Relaxed crystal structures

Nb2GeC (P63/mmc), relaxed in PBEsol:
{"group": "P6_3/mmc", "cell": {"a": 3.217, "c": 12.545}, "sites": [["Nb", "4f", "1/3", "2/3", 0.5927], ["Ge", "2c", "1/3", "2/3", 0.25], ["C", "2a", 0, 0, 0]]}

TaNb4C5 (R-3m), relaxed in r2SCAN:
{"group": "R-3m", "cell": {"a": 3.143, "c": 39.276}, "sites": [["Ta", "3a", 0, 0, 0], ["Nb", "6c", 0, 0, 0.4005], ["Nb", "6c", 0, 0, 0.133], ["C", "6c", 0, 0, 0.3014], ["C", "6c", 0, 0, 0.2325], ["C", "3b", 0, 0, 0.5]]}
